Relaxed point defects in ZnIn2GeN4 (I-42m)

Each is one defect in a periodic cell, named by the atoms that it adds and removes. Nearby atoms may have rearranged, and its site needn't be the most stable one. Unless it was free, the lattice is the bulk crystal's, which may come from another functional.

One interstitial Ag atom (AgGe8In16N32Zn8), relaxed in r2SCAN with the lattice free:
65
Lattice="0 9.6471 -0.0188 4.8528 4.805 9.4138 19.4112 -0.037 18.8463" pbc="T T T"
In 2.35 4.803 2.513
N 3.761 3.705 3.671
Zn 2.445 2.41 4.73
Zn 2.461 7.248 4.693
N 3.752 5.941 5.713
N 3.802 10.766 5.673
In 4.877 2.427 7.023
In 4.876 7.211 7.034
N 8.184 8.22 8.228
N 6.123 6.052 8.346
N 6.183 10.947 8.344
N 8.404 3.531 8.393
Ge 7.194 2.517 9.418
Zn 4.895 4.818 9.414
Ge 7.194 7.12 9.41
Zn 4.875 9.642 9.405
Zn 8.458 9.642 9.405
N 8.404 6.106 10.436
N 6.183 8.337 10.466
N 6.123 13.231 10.463
N 8.184 11.064 10.581
In 9.759 2.383 11.736
In 7.302 4.818 11.788
In 9.705 7.188 11.786
N 8.61 13.319 13.024
N 13.458 3.695 13.115
N 10.858 5.903 13.075
N 13.508 8.518 13.137
N 10.852 10.75 13.062
Zn 12.167 2.389 14.136
Ge 9.729 4.785 14.066
Zn 12.151 7.227 14.098
Ge 9.738 9.636 14.107
Ge 14.581 9.657 14.176
N 10.862 8.519 15.131
N 10.804 13.296 15.091
N 13.466 5.931 15.157
N 13.462 10.77 15.199
In 12.055 4.834 16.316
In 14.612 2.412 16.525
In 14.558 7.253 16.456
In 12.155 9.623 16.454
N 16.141 6.355 17.54
N 18.152 3.479 17.807
N 18.224 8.412 17.763
N 15.91 10.914 17.804
Ag 15.703 4.8 18.837
Ge 17.117 7.328 18.799
Zn 14.59 9.623 18.828
Ge 17.117 11.919 18.857
N 18.152 6.121 19.868
N 15.91 8.332 19.852
N 18.224 10.835 19.892
N 16.141 12.891 20.116
In 19.435 7.231 21.208
In 17.025 9.611 21.199
In 19.436 12.015 21.219
In 17.105 4.818 21.297
N 20.568 10.728 22.525
N 20.509 5.95 22.565
Ge 19.443 9.61 23.549
N 20.558 8.496 24.594
N 20.564 13.344 24.581
In 21.957 9.586 25.792
In 21.878 4.793 25.889

One interstitial H atom (Ge5HIn10N20Zn5), relaxed in r2SCAN with the lattice free:
41
Lattice="7.2274 -2.4497 -4.7017 2.3494 7.2123 -4.723 2.3605 7.1968 4.7051" pbc="T T T"
In 7.193 4.769 -7.036
In 9.578 7.181 -7.01
N 8.485 3.644 -5.732
N 5.889 5.873 -5.726
N 8.461 8.473 -5.713
Zn 7.23 2.311 -4.681
Ge 4.898 4.644 -4.72
Zn 7.171 7.167 -4.692
Ge 9.559 9.596 -4.681
H 3.281 6.195 -4.179
N 8.466 5.865 -3.661
N 5.852 8.45 -3.669
N 10.688 8.473 -3.668
N 8.441 10.702 -3.658
N 5.856 -1.05 -3.598
N 5.958 3.57 -3.643
N 3.856 5.68 -3.508
In 7.167 4.766 -2.353
In 9.561 7.187 -2.378
In 7.155 9.568 -2.367
In 4.797 2.348 -2.294
In 2.35 4.731 -2.255
In 4.797 7.216 -2.281
N 1.25 1.285 -1.016
N 3.505 3.467 -0.989
N 8.333 3.506 -1
N 6.065 6.058 -1.011
N 3.459 8.31 -1.026
N 8.263 8.279 -1.036
N 6.045 10.856 -1.036
Zn 9.251 5.114 -0.21
Zn 4.784 4.778 0.039
Ge 2.364 7.193 0.024
Ge 7.116 7.229 0.03
Zn 4.744 9.602 0.023
Ge 2.386 2.373 0.052
N 1.289 3.499 1.081
N 3.481 6.078 1.056
N 6.004 8.316 1.077
In 2.399 4.798 2.396
In 4.754 7.162 2.403

One interstitial Na atom (Ge8In16N32NaZn8), relaxed in r2SCAN with the lattice free:
65
Lattice="0 9.6556 -0.0069 4.8297 4.8211 9.4346 19.3189 -0.0135 18.8762" pbc="T T T"
In 2.44 4.839 2.636
N 3.81 3.677 3.722
Zn 2.478 7.277 4.745
Zn 2.473 2.401 4.762
N 3.775 5.944 5.744
N 3.797 10.756 5.736
In 4.879 2.416 7.051
In 4.881 7.231 7.07
N 8.216 8.265 8.29
N 8.432 3.576 8.404
N 6.123 6.047 8.371
N 6.243 10.972 8.376
Zn 4.864 4.832 9.439
Ge 7.255 7.065 9.413
Zn 7.414 9.66 9.435
Ge 7.255 2.598 9.465
N 8.432 6.087 10.474
N 6.243 8.347 10.494
N 6.123 13.272 10.5
N 8.216 11.054 10.581
In 9.73 2.407 11.782
In 7.301 4.841 11.823
In 9.729 7.22 11.795
N 13.435 3.719 13.133
N 10.836 5.918 13.114
N 10.833 10.759 13.091
N 8.586 13.346 13.08
Zn 12.137 2.387 14.133
Ge 9.697 4.809 14.109
Zn 12.132 7.262 14.115
Ge 14.526 0.02 14.21
Ge 9.744 9.652 14.166
N 10.778 13.308 15.12
N 13.469 5.986 15.156
N 10.853 8.521 15.187
N 13.416 10.794 15.225
In 12.1 4.825 16.241
In 14.56 2.422 16.537
In 14.559 7.265 16.517
In 12.13 9.644 16.489
N 16.014 6.282 17.679
N 18.076 3.501 17.835
N 18.148 8.4 17.817
N 15.863 10.955 17.838
Ge 17.011 7.294 18.832
Ge 17.011 2.356 18.922
Na 14.817 4.825 18.877
Zn 19.205 4.825 18.877
Zn 14.589 9.653 18.873
N 18.076 6.149 19.919
N 15.863 8.351 19.908
N 18.148 10.906 19.929
N 16.014 13.023 20.067
In 19.37 7.254 21.242
In 16.976 9.649 21.236
In 19.368 2.413 21.268
In 16.993 4.819 21.255
N 20.437 5.998 22.627
N 20.513 10.784 22.56
N 18.286 13.384 22.569
Ge 19.403 9.654 23.581
N 20.496 13.388 24.633
N 20.492 8.547 24.655
In 21.823 9.652 25.934
In 21.806 4.822 25.952

One interstitial S atom (Ge8In16N32SZn8), relaxed in r2SCAN with the lattice free:
65
Lattice="-9.635 -0.0162 -0.0198 4.806 4.8652 -9.316 0.0067 -19.4642 18.6336" pbc="T T T"
In -0.042 2.399 -6.955
N -3.766 1.088 -5.667
N 1.083 1.108 -5.641
Zn -2.458 2.421 -4.694
Ge -4.875 -0.008 -4.627
Ge -0.022 -0.029 -4.629
Zn 2.41 2.411 -4.648
N -5.981 1.092 -3.58
N -1.14 1.104 -3.609
In -2.483 0.003 -2.355
In 2.337 -0.025 -2.243
N -1.621 -1.625 -1.269
N -3.66 -3.686 -1.08
N 1.343 -3.652 -1.013
N -6.126 -1.355 -1.026
S -0.211 -1.222 -0.163
Ge -2.593 -2.617 -0.005
Ge -7.151 -2.549 0.032
Zn -4.84 -0.03 0.004
N -6.035 -3.676 1.041
N -1.388 -3.657 1.029
N -3.555 -1.361 1.023
N -8.031 -1.567 1.299
In -4.843 -7.325 2.348
In -0.044 -2.479 2.3
In -7.23 -4.86 2.367
In -2.47 -4.91 2.372
In 0.019 -7.209 2.461
N 1.109 -8.622 3.641
N -5.944 -6.015 3.66
N -1.166 -5.972 3.697
Zn -2.428 -7.337 4.647
Zn -7.228 -7.317 4.674
N -5.929 -8.668 5.638
N -1.13 -8.636 5.651
N -8.559 -6.016 5.676
N -3.709 -6.012 5.71
In 2.37 -9.737 6.946
In -4.743 -7.44 6.918
In -2.372 -9.783 6.973
In -0.043 -7.32 6.961
N -3.424 -13.062 8.193
N 1.293 -13.287 8.324
N -6.145 -11.039 8.253
N -1.229 -11.026 8.28
Zn -4.821 -13.687 9.339
Ge -7.311 -12.079 9.319
Ge -2.336 -12.071 9.334
Zn -4.828 -9.757 9.318
Zn -0.022 -9.778 9.333
N -1.295 -13.277 10.345
N -8.416 -11.021 10.364
N -3.506 -11.025 10.387
N -6.224 -13.048 10.483
In 2.434 -14.63 11.582
In -2.37 -14.593 11.675
N -5.939 -15.755 12.906
N -8.499 -13.512 12.897
N -1.093 -15.741 12.98
Ge -4.832 -14.634 13.943
Ge 0.032 -14.615 13.948
N -3.722 -15.752 14.979
N -8.48 -15.722 14.962
In -0.033 -16.951 16.209
In -4.816 -17.064 16.294

One interstitial Ni atom (Ge8In16N32NiZn8), relaxed in r2SCAN with the lattice free:
65
Lattice="-9.5923 0 0.0042 4.792 4.8554 9.3617 -0.0084 19.4215 18.7276" pbc="T T T"
In -4.827 2.413 2.364
In 0.018 2.511 2.447
N -5.923 3.722 3.678
N -1.142 3.749 3.713
Ge -4.813 4.844 4.708
Ge -0.032 4.849 4.751
N -3.688 3.726 5.719
N 1.096 3.723 5.745
N -1.151 5.957 5.777
In -0.007 7.268 7.024
In -2.465 4.835 7.101
In 2.388 4.843 7.059
N -3.444 6.377 8.241
N -6.127 8.427 8.32
N -1.247 8.437 8.323
N 1.28 6.165 8.36
Zn -4.817 5.619 9.377
Ge -2.353 7.376 9.375
Ge 2.311 7.376 9.376
Zn -4.817 9.689 9.377
Zn -0.021 9.692 9.375
N -1.322 6.165 10.391
N -3.507 8.427 10.434
N 1.206 8.437 10.427
N 3.402 6.377 10.51
In -0.016 12.127 11.733
In -2.407 9.731 11.751
In 2.347 9.679 11.75
In -4.869 12.071 11.794
N 1.082 10.828 13.047
N -5.946 13.437 13.035
N -1.138 13.434 13.005
N -3.721 10.803 13.073
Zn -2.431 12.136 14.048
Ge -4.821 14.554 14.047
Zn 2.374 12.117 14.071
N 1.101 13.46 15.037
N -1.139 10.819 15.1
N -3.711 13.433 15.076
In -0.06 12.222 16.303
In -9.566 16.926 16.326
In -7.189 14.534 16.366
In -2.435 14.587 16.365
In -4.826 16.982 16.383
N -1.468 17.881 17.566
N -3.604 15.798 17.69
N 1.299 15.802 17.694
N -6.099 18.09 17.715
Ge -2.51 16.891 18.74
Ge 2.46 16.891 18.738
Ni -0.025 18.004 18.739
Zn -4.821 19.41 18.741
N -1.349 15.802 19.784
N 3.554 15.798 19.788
N -3.543 18.09 19.767
N 1.418 17.881 19.912
In -2.377 19.401 21.015
In 2.362 19.409 21.053
N -3.691 20.523 22.339
N 1.089 20.53 22.378
Ge -4.81 19.415 23.365
Zn -2.425 21.827 23.407
Zn 2.381 21.847 23.43
N -1.133 20.539 24.43
N 3.671 20.514 24.405

One interstitial C atom (CGe8In16N32Zn8, net moment 1 μB), relaxed in r2SCAN with the lattice free:
65
Lattice="-0.0357 9.5923 0.0088 4.7963 4.7696 -9.4457 -19.2761 0.0888 18.8904" pbc="T T T"
In 2.401 9.56 -7.09
In 2.58 4.907 -6.882
N 1.103 10.688 -5.773
N 1.104 5.92 -5.748
Ge -0.002 4.795 -4.714
Ge -0.027 9.56 -4.73
N 1.124 3.676 -3.7
N 1.114 8.475 -3.724
In -2.378 4.774 -2.378
In 0.055 7.171 -2.409
In -2.426 9.579 -2.353
In -0.03 11.977 -2.377
N -1.288 3.478 -1.061
N -3.493 6.073 -1.06
N -1.226 8.288 -1.09
N -3.569 10.874 -1.047
Ge -2.199 7.032 -0.113
Zn -4.808 4.801 -0.002
Ge -2.44 11.982 0.005
N -1.259 1.295 1.035
N -3.511 3.51 1.034
N -1.181 5.992 1.033
C -3.128 8.253 1.147
N -4.31 8.6 1.109
In -7.254 9.634 2.365
In -4.843 11.997 2.355
In -5.073 7.08 2.571
N -5.927 3.702 3.653
N -8.511 5.929 3.678
N -8.532 10.75 3.684
N -6.019 8.535 3.751
Zn -7.211 2.432 4.721
Ge -9.63 4.831 4.724
Zn -7.282 7.204 4.775
Ge -9.601 9.639 4.762
N -5.908 1.142 5.76
N -8.51 3.72 5.763
N -5.932 5.909 5.757
N -8.517 8.513 5.795
In -9.611 2.444 7.095
In -9.656 7.245 7.078
In -12.051 9.641 7.062
N -10.986 3.559 8.32
N -13.174 6.15 8.378
N -10.944 8.366 8.392
N -13.17 10.922 8.382
Zn -9.947 5.071 9.236
Zn -14.429 4.858 9.436
Ge -12.095 7.288 9.423
Zn -14.434 9.6 9.411
Ge -12.081 12.043 9.431
N -10.93 1.319 10.467
N -13.139 3.563 10.484
N -11.017 6.212 10.494
N -13.196 8.371 10.47
In -14.418 2.451 11.811
In -14.446 7.273 11.812
In -12.089 9.61 11.806
N -15.574 8.555 13.122
N -15.483 3.728 13.188
Zn -16.84 2.475 14.165
Zn -16.844 7.292 14.18
N -15.544 1.184 15.193
N -15.542 5.981 15.212
In -16.92 9.695 16.479

One interstitial Cl atom (ClGe8In16N32Zn8, net moment 1 μB), relaxed in r2SCAN with the lattice free:
65
Lattice="-9.6338 -0.089 0.0541 4.808 4.808 9.374 0.0713 19.1607 18.7479" pbc="T T T"
In -4.827 2.328 2.353
N -1.133 3.641 3.633
N -5.99 3.551 3.667
Ge -4.924 4.617 4.733
Ge -0.035 4.759 4.676
Zn -7.166 2.375 4.783
N 1.095 3.682 5.731
N -3.754 3.56 5.777
N -1.162 5.746 5.836
N -5.981 5.787 5.777
In -2.452 4.619 7.144
In 2.363 4.784 7.06
In -4.922 7.089 7.144
N 1.25 6.112 8.311
N -1.283 8.258 8.308
N -3.534 6.007 8.368
N -6.165 8.274 8.361
Zn -0.028 4.753 9.358
Ge -2.396 7.145 9.359
Ge -7.281 7.168 9.378
Zn 0.015 9.556 9.356
N 3.507 6.176 10.292
N -1.298 6.024 10.402
N -3.517 8.243 10.402
N 1.263 8.303 10.432
In -4.803 7.106 11.724
In -2.405 9.522 11.727
In -7.217 9.521 11.765
In -9.565 11.868 11.765
N 0.941 10.482 13.042
N -3.74 10.619 13.05
Cl -6.705 12.381 13.03
N -1.092 13.216 13.007
Ge 0.026 14.314 14.05
Zn -2.399 11.907 14.057
Zn 1.9 11.441 14.552
N -3.694 13.217 15.053
N 1.013 13.187 15.21
In -4.844 11.907 16.371
In -7.178 14.242 16.371
In -2.39 14.34 16.37
In 0.051 16.712 16.434
N -3.503 15.582 17.717
N 1.379 15.598 17.685
N -6.004 17.728 17.735
N -1.256 17.829 17.729
Zn 0.02 14.321 18.732
Ge -2.384 16.701 18.746
Zn 0.062 19.147 18.743
Ge -7.11 16.613 18.752
N 1.444 17.856 19.666
N -1.262 15.583 19.77
N 3.57 15.612 19.806
N -3.503 17.824 19.77
In 0.171 16.716 20.938
In -2.369 19.257 20.938
In -7.171 19.09 21.098
N -0.331 18.755 21.702
N -3.658 20.154 22.424
N 1.37 20.456 22.419
Ge 0.22 19.306 23.371
Zn -2.371 21.495 23.431
N -1.061 20.199 24.427
N 3.757 20.252 24.479
In 0.062 21.504 25.744

One interstitial Al atom (AlGe8In16N32Zn8, net moment 0.9 μB), relaxed in r2SCAN with the lattice free:
65
Lattice="-9.5794 -0.0081 0.0166 4.7694 -4.8738 9.3738 19.1259 0.0198 18.733" pbc="T T T"
In -2.425 -0.087 2.259
In -7.116 -0.045 2.307
N -1.117 -1.183 3.59
N -5.883 -1.179 3.66
Ge 0.012 -0.043 4.579
Ge -4.76 -0.066 4.688
N 1.146 -1.123 5.601
N -3.654 -1.197 5.716
In -0.033 -2.347 6.832
In -4.747 -2.507 7.04
In 2.445 -0.085 6.988
In -2.398 -0.033 7.012
N 1.483 -3.167 8.122
N -1.295 -1.365 8.332
N 3.668 -1.252 8.322
N -3.461 -3.626 8.388
Zn 0.041 -3.533 9.368
Ge 7.079 -2.355 9.39
Ge 2.551 -2.307 9.355
Zn 0.034 -0.045 9.358
N 3.487 -3.604 10.372
N 1.324 -1.341 10.443
N 5.998 -1.287 10.442
N -1.402 -3.294 10.604
In 4.757 -2.487 11.723
In 7.164 -0.083 11.781
In 2.433 -0.003 11.755
In 9.656 -2.351 11.895
N 1.133 -3.832 13.021
N 5.908 -3.792 12.959
N 3.674 -1.188 13.054
N 8.479 -1.124 13.123
Zn 2.408 -2.486 14.083
Zn 7.199 -2.497 14.051
Ge 4.8 -0.068 14.069
Ge 9.593 -0.029 14.164
N 3.667 -3.844 15.028
N 8.491 -3.795 15.067
N 5.926 -1.187 15.062
N 10.723 -1.178 15.152
In 4.891 -2.636 16.266
In 9.544 -2.466 16.415
In 12.026 -0.074 16.473
In 16.697 -0.043 16.487
N 6.089 -3.713 17.682
N 10.82 -3.654 17.69
N 13.027 -1.651 17.661
N 8.299 -1.359 17.75
Ge 14.645 -0.912 18.437
Al 7.267 -2.634 18.732
Zn 9.567 -0.076 18.721
Zn 9.58 -4.861 18.779
Ge 11.901 -2.62 18.785
N 8.352 -3.667 19.831
N 13.049 -3.69 19.821
N 10.898 -1.376 19.782
N 15.664 -1.643 19.866
In 9.58 -2.493 21.094
In 14.29 -2.587 21.196
N 10.669 -3.789 22.437
N 15.467 -3.822 22.467
Zn 11.967 -2.497 23.445
Zn 16.737 -2.475 23.41
N 13.225 -3.795 24.537
N 18.029 -3.82 24.479

One interstitial Co atom (CoGe8In16N32Zn8, net moment 2.1 μB), relaxed in r2SCAN with the lattice free:
65
Lattice="-9.6159 0 -0.0008 -4.8072 4.849 9.4065 0.0015 19.3957 18.8138" pbc="T T T"
In -4.834 2.415 2.372
In -9.603 2.503 2.452
N -5.931 3.716 3.694
N -1.14 3.748 3.721
Ge -4.821 4.842 4.721
Ge -9.641 4.839 4.769
N -3.692 3.729 5.742
N -8.514 3.715 5.77
N -1.142 5.956 5.791
In -12.059 4.829 7.107
In -7.234 4.855 7.071
In -9.623 7.264 7.057
N -3.447 6.338 8.284
N -8.331 6.157 8.396
N -6.131 8.412 8.363
N -1.26 8.427 8.362
Zn -4.824 5.633 9.418
Ge -7.292 7.358 9.416
Ge -2.356 7.358 9.419
Zn -9.632 9.669 9.417
Zn -4.824 9.671 9.418
N -10.933 6.157 10.439
N -8.388 8.427 10.474
N -3.516 8.412 10.472
N -6.201 6.338 10.551
In -12.02 9.7 11.8
In -7.25 9.674 11.8
In -9.625 12.108 11.79
In -4.873 12.038 11.902
N -8.519 10.816 13.103
N -3.702 10.782 13.137
N -5.956 13.427 13.094
N -1.133 13.413 13.065
Zn -7.233 12.104 14.139
Zn -2.42 12.121 14.122
Ge -4.827 14.54 14.115
N -8.507 13.446 15.114
N -3.717 13.414 15.142
N -10.742 10.806 15.169
In -9.661 12.201 16.383
In -7.205 14.523 16.442
In -2.435 14.549 16.442
In -4.83 16.957 16.452
N -1.453 17.888 17.667
N -8.318 15.813 17.779
N -3.601 15.778 17.766
N -6.1 18.071 17.795
Ge -7.11 16.862 18.818
Ge -2.537 16.862 18.832
Co -9.631 17.908 18.824
Zn -4.823 19.394 18.825
N -10.944 15.813 19.87
N -6.045 15.778 19.884
N -3.546 18.071 19.854
N -8.193 17.888 19.982
In -2.396 19.376 21.135
In -7.221 19.401 21.171
N -8.52 20.503 22.479
N -3.697 20.502 22.452
Ge -4.814 19.385 23.473
Zn -7.226 21.819 23.527
Zn -2.413 21.802 23.511
N -10.744 20.514 24.545
N -5.944 20.479 24.512
In -4.773 21.736 25.747
